Relaxed point defects in Fe8Pt (I4/mmm)

Each is one defect in a periodic cell, named by the atoms that it adds and removes. Nearby atoms may have rearranged, and its site needn't be the most stable one. Unless it was free, the lattice is the bulk crystal's, which may come from another functional.

One interstitial H atom (Fe40HPt5, net moment 111.5 μB), relaxed in r2SCAN with the lattice free:
46
Lattice="0 -8.7242 0 -4.3621 4.3621 7.2673 -17.4484 17.4484 14.5346" pbc="T T T"
Fe -1.498 -1.499 1.45
Fe -1.498 1.496 1.45
Fe -1.433 -4.364 1.451
Fe -2.87 -2.858 2.897
Fe -2.93 -0.002 2.901
Fe -2.87 2.855 2.897
Pt -4.363 4.36 4.35
Fe -4.363 -1.435 4.355
Fe -4.363 1.431 4.355
Fe -5.852 -2.863 5.809
Fe -5.796 -0.002 5.811
Fe -5.852 2.86 5.809
Fe -7.219 -1.495 7.269
Fe -4.363 -1.435 7.265
Fe -4.363 1.432 7.265
Fe -7.219 1.491 7.269
Fe -7.283 4.36 7.272
Pt -4.363 4.36 7.262
Fe -8.725 2.928 8.716
Fe -8.725 5.793 8.716
Pt -8.725 8.723 8.717
Fe -10.218 1.504 10.165
Fe -10.158 4.36 10.169
Fe -10.218 7.217 10.165
Fe -11.586 2.871 11.625
Fe -11.586 5.85 11.625
Fe -11.591 8.723 11.597
H -13.087 8.723 12.351
Fe -13.087 7.227 13.104
Fe -13.087 10.219 13.104
Pt -13.087 13.085 13.084
Fe -14.529 8.723 14.539
Fe -14.592 11.592 14.537
Fe -14.592 14.578 14.537
Fe -15.952 10.22 15.984
Fe -16.017 13.085 15.985
Fe -15.952 15.949 15.984
Fe -17.449 11.643 17.43
Fe -17.449 14.527 17.43
Pt -17.449 17.447 17.439
Fe -18.945 13.085 18.864
Fe -18.95 15.957 18.892
Fe -18.95 18.936 18.892
Fe -20.322 14.586 20.344
Fe -20.378 17.447 20.346
Fe -20.322 20.308 20.344

One interstitial F atom (FFe64Pt8, net moment 181.6 μB), relaxed in r2SCAN with the lattice free:
73
Lattice="0 -8.7713 5.849 8.7385 0 5.849 -8.7385 0 5.849" pbc="T T T"
Pt 0.002 -0.002 0.023
Fe 0.031 -2.959 2.933
Pt 0.03 -0.002 2.935
Fe 2.942 -0.002 2.891
Fe -2.914 -0.002 2.979
Fe -1.419 -4.392 4.382
Fe 1.455 -4.384 4.382
Fe -4.372 -1.463 4.382
Fe -1.468 -1.531 4.382
Fe 1.529 -1.508 4.382
Fe 4.329 -1.497 4.382
F 5.906 -0.002 4.382
Fe 0.031 -2.959 5.832
Fe -2.857 -2.905 5.825
Fe -5.812 -0.002 5.822
Fe -2.914 -0.002 5.785
Pt 0.03 -0.002 5.829
Fe -2.852 -5.872 5.869
Fe 0.03 -5.815 5.854
Fe 2.871 -2.891 5.855
Fe 2.942 -0.002 5.873
Fe 5.815 -0.002 6.282
Fe -1.449 -1.559 7.249
Fe -4.398 -1.49 7.236
Fe 1.511 -7.26 7.308
Pt -4.369 -4.388 7.307
Fe -1.416 -4.388 7.307
Fe 1.453 -4.388 7.307
Pt 4.369 -4.388 7.307
Fe -7.227 -1.515 7.308
Fe 1.511 -1.515 7.306
Fe -1.449 -7.216 7.365
Fe 7.29 -1.559 7.365
Fe 4.34 -1.49 7.378
Fe -2.924 -0.002 8.331
Fe 5.886 -5.872 8.744
Fe -2.852 -2.904 8.744
Pt 0.002 -0.002 8.742
Fe -5.875 -5.882 8.786
Fe -2.857 -5.871 8.788
Fe 2.871 -5.884 8.759
Fe 0.031 -5.816 8.782
Fe 0.03 -2.961 8.76
Fe -5.867 -2.891 8.759
Fe 2.864 -2.894 8.786
Fe 5.881 -2.905 8.788
Fe 2.926 -0.002 8.792
Fe -7.245 -7.278 10.231
Fe -4.372 -7.313 10.231
Fe 1.529 -7.268 10.231
Fe 4.329 -7.278 10.231
Fe -1.468 -7.245 10.231
Fe 7.329 -7.159 10.231
Pt -4.363 -4.376 10.231
Fe -1.419 -4.384 10.231
Fe 1.455 -4.392 10.231
Pt 4.376 -4.399 10.231
Fe -1.409 -1.617 10.231
Fe 1.494 -1.498 10.231
Fe -5.875 -5.882 11.677
Fe -2.857 -5.871 11.674
Fe 2.871 -5.884 11.704
Fe 0.031 -5.816 11.681
Fe 0.03 -2.961 11.703
Fe -2.852 -2.904 11.718
Fe 2.864 -2.894 11.677
Fe -4.398 -7.286 13.085
Fe -1.449 -7.216 13.098
Fe 1.511 -7.26 13.155
Fe 4.34 -7.286 13.227
Fe -1.416 -4.388 13.156
Fe 1.453 -4.388 13.156
Fe 0.03 -5.815 14.609

One interstitial O atom (Fe64OPt8, net moment 181.2 μB), relaxed in r2SCAN with the lattice free:
73
Lattice="0 -8.741 5.8543 8.7246 0 5.8543 -8.7246 0 5.8543" pbc="T T T"
Pt -0.002 -0.002 0.03
Fe 0.019 -2.95 2.936
Pt 0.019 -0.002 2.938
Fe 2.924 -0.002 2.891
Fe -2.922 -0.002 2.967
Fe -1.429 -4.385 4.386
Fe 1.44 -4.372 4.386
Fe -4.375 -1.456 4.386
Fe -1.481 -1.521 4.386
Fe 1.518 -1.5 4.386
Fe 4.367 -1.443 4.386
O 5.817 -0.002 4.386
Fe 0.019 -2.95 5.836
Fe -2.863 -2.894 5.831
Fe -5.815 -0.002 5.829
Fe -2.922 -0.002 5.805
Pt 0.019 -0.002 5.834
Fe -2.858 -5.854 5.877
Fe 0.005 -5.808 5.85
Fe 2.865 -2.872 5.853
Fe 5.867 -2.891 5.877
Fe 2.924 -0.002 5.882
Fe 5.802 -0.002 6.228
Fe -4.396 -1.478 7.247
Fe 1.497 -7.231 7.314
Pt -4.374 -4.373 7.313
Fe -1.423 -4.373 7.313
Fe 1.437 -4.373 7.313
Pt 4.35 -4.373 7.313
Fe -7.227 -1.514 7.314
Fe -1.463 -1.546 7.255
Fe 1.497 -1.514 7.312
Fe -1.463 -7.199 7.372
Fe 4.329 -1.478 7.38
Fe 7.262 -1.546 7.372
Fe -2.922 -0.002 8.399
Pt -0.002 -0.002 8.742
Fe -5.877 -5.862 8.793
Fe -2.863 -5.851 8.795
Fe 2.865 -5.873 8.773
Fe 5.867 -5.854 8.75
Fe 0.019 -5.795 8.791
Fe -5.859 -2.872 8.773
Fe -2.858 -2.891 8.75
Fe 0.005 -2.937 8.777
Fe 2.848 -2.883 8.793
Fe 5.861 -2.894 8.795
Fe 2.91 -0.002 8.797
Fe -7.248 -7.253 10.241
Fe -4.375 -7.29 10.241
Fe 4.367 -7.302 10.241
Fe -1.481 -7.225 10.241
Fe 1.518 -7.245 10.241
Fe 7.236 -7.217 10.241
Pt -4.365 -4.357 10.241
Fe -1.429 -4.36 10.241
Fe 1.44 -4.373 10.241
Pt 4.359 -4.389 10.241
Fe -1.489 -1.528 10.241
Fe 1.476 -1.492 10.241
Fe -5.877 -5.862 11.688
Fe -2.863 -5.851 11.686
Fe 2.865 -5.873 11.708
Fe 0.019 -5.795 11.69
Fe 0.005 -2.937 11.704
Fe 2.848 -2.883 11.688
Fe -4.396 -7.267 13.101
Fe -1.463 -7.199 13.109
Fe 4.329 -7.267 13.234
Fe 1.497 -7.231 13.167
Fe -1.423 -4.373 13.168
Fe 1.437 -4.373 13.168
Fe 0.005 -5.808 14.631

One interstitial N atom (Fe64NPt8, net moment 179.5 μB), relaxed in r2SCAN with the lattice free:
73
Lattice="0 -8.8318 5.7914 8.6976 0 5.7914 -8.6976 0 5.7914" pbc="T T T"
Fe 0.006 -2.958 2.887
Fe -2.91 -0.002 2.884
Pt 0.013 -0.002 2.892
Fe 2.949 -0.002 2.925
Fe -1.41 -4.403 4.338
Fe 1.431 -4.433 4.338
Fe 4.359 -1.779 4.338
Fe -1.487 -1.51 4.338
Fe 1.49 -1.537 4.338
Fe -4.338 -1.447 4.338
N 4.359 -0.002 4.338
Fe -2.811 -5.883 5.806
Fe 0.015 -5.877 5.789
Fe 0.006 -2.958 5.789
Fe 2.832 -2.953 5.806
Fe -5.837 -2.895 5.788
Fe -2.84 -2.895 5.788
Fe -5.767 -0.002 5.792
Fe -2.91 -0.002 5.792
Pt 0.013 -0.002 5.785
Fe 2.949 -0.002 5.752
Fe 5.77 -0.002 5.752
Fe -1.486 -7.328 7.228
Fe 1.508 -7.328 7.24
Pt -4.338 -4.418 7.234
Fe -1.399 -4.418 7.234
Fe 1.421 -4.418 7.234
Pt 4.359 -4.418 7.234
Fe -7.19 -1.508 7.24
Fe -4.338 -1.47 7.234
Fe -1.486 -1.508 7.24
Fe 1.508 -1.508 7.228
Fe 4.359 -1.47 7.234
Fe 7.211 -1.508 7.228
Fe -5.837 -5.94 8.679
Fe -2.84 -5.94 8.679
Fe 0.006 -5.877 8.679
Fe 2.832 -5.883 8.662
Fe 5.886 -5.883 8.662
Fe -5.865 -2.953 8.662
Fe -2.811 -2.953 8.662
Fe 0.015 -2.958 8.679
Fe 2.861 -2.895 8.679
Fe 5.858 -2.895 8.679
Fe -2.928 -0.002 8.716
Pt 0.008 -0.002 8.683
Fe 2.931 -0.002 8.675
Fe -4.338 -7.388 10.13
Fe -7.19 -7.325 10.13
Fe -1.487 -7.325 10.13
Fe 1.49 -7.299 10.13
Fe 7.228 -7.299 10.13
Fe 4.359 -7.056 10.13
Pt -4.338 -4.457 10.13
Fe -1.41 -4.433 10.13
Fe 1.431 -4.403 10.13
Pt 4.359 -4.379 10.13
Fe -1.469 -1.537 10.13
Fe 1.508 -1.51 10.13
Fe -5.837 -5.94 11.58
Fe -2.84 -5.94 11.58
Fe 0.006 -5.877 11.58
Fe 2.832 -5.882 11.597
Fe -2.811 -2.953 11.597
Fe 0.015 -2.958 11.58
Pt 0.008 -0.002 11.576
Fe -4.338 -7.365 13.025
Fe 4.359 -7.365 13.025
Fe -1.486 -7.328 13.031
Fe 1.508 -7.328 13.02
Fe -1.399 -4.418 13.025
Fe 1.421 -4.418 13.025
Fe 0.015 -5.877 14.47

One interstitial P atom (Fe64PPt8, net moment 179.4 μB), relaxed in r2SCAN with the lattice free:
73
Lattice="0 -8.9193 5.7952 8.7163 0.0004 5.7948 -8.7163 0.0004 5.7949" pbc="T T T"
Fe -0.003 -2.973 2.897
Fe 1.42 -4.477 4.339
Fe -1.422 -4.413 4.339
Fe 4.357 -1.992 4.339
Fe -1.502 -1.505 4.339
Fe 1.494 -1.541 4.339
Fe -4.359 -1.437 4.339
Fe 2.856 -5.993 5.794
Fe -2.8 -5.882 5.824
Fe 0.001 -5.918 5.781
Fe -0.002 -2.973 5.78
Fe 2.799 -3.008 5.823
Fe -5.861 -2.898 5.793
Fe -2.857 -2.898 5.793
Fe -1.477 -7.367 7.249
Fe 1.476 -7.367 7.225
Pt -4.359 -4.445 7.236
Fe -1.395 -4.444 7.237
Fe 1.394 -4.445 7.236
Pt 4.357 -4.445 7.236
Fe -7.242 -1.524 7.224
Fe -4.359 -1.468 7.249
Fe -1.477 -1.524 7.224
Fe 1.475 -1.523 7.248
Fe 4.357 -1.466 7.223
Fe 7.24 -1.523 7.248
Fe 2.836 -8.907 8.607
Fe 2.8 -5.883 8.649
Fe 5.914 -5.883 8.649
Fe -5.917 -3.008 8.649
Fe -2.801 -3.008 8.649
Fe -2.93 -8.905 8.688
Pt 0 -8.905 8.692
Fe -5.861 -5.992 8.679
Fe -2.857 -5.992 8.679
Fe -0.002 -5.917 8.692
Fe 0.001 -2.972 8.691
Fe 2.855 -2.898 8.679
Fe 5.859 -2.898 8.679
P 4.357 -8.903 10.134
Fe -4.359 -7.454 10.134
Fe -7.216 -7.385 10.134
Fe -1.502 -7.385 10.134
Fe 1.495 -7.35 10.134
Fe 7.219 -7.35 10.134
Fe 4.357 -6.896 10.137
Pt -4.359 -4.538 10.134
Fe -1.422 -4.476 10.134
Fe 1.42 -4.413 10.133
Pt 4.357 -4.35 10.133
Fe -1.496 -1.54 10.133
Fe 1.5 -1.505 10.134
Fe -5.788 -8.905 11.579
Fe -2.93 -8.905 11.579
Pt -0.001 -8.904 11.576
Fe -2.858 -5.992 11.588
Fe -0.003 -5.917 11.576
Fe 2.798 -5.881 11.619
Fe -2.801 -3.007 11.618
Fe 0 -2.972 11.575
Fe 2.836 -8.906 11.66
Fe 5.878 -8.906 11.66
Fe -4.359 -7.424 13.045
Fe -1.478 -7.367 13.02
Fe 1.475 -7.367 13.044
Fe 4.357 -7.423 13.018
Fe -1.396 -4.445 13.031
Fe 1.393 -4.444 13.031
Fe -2.838 -8.907 14.402
Pt -0.002 -8.904 14.486
Fe 2.928 -8.905 14.483
Fe 0 -5.917 14.487
Pt -0.001 -8.904 17.371
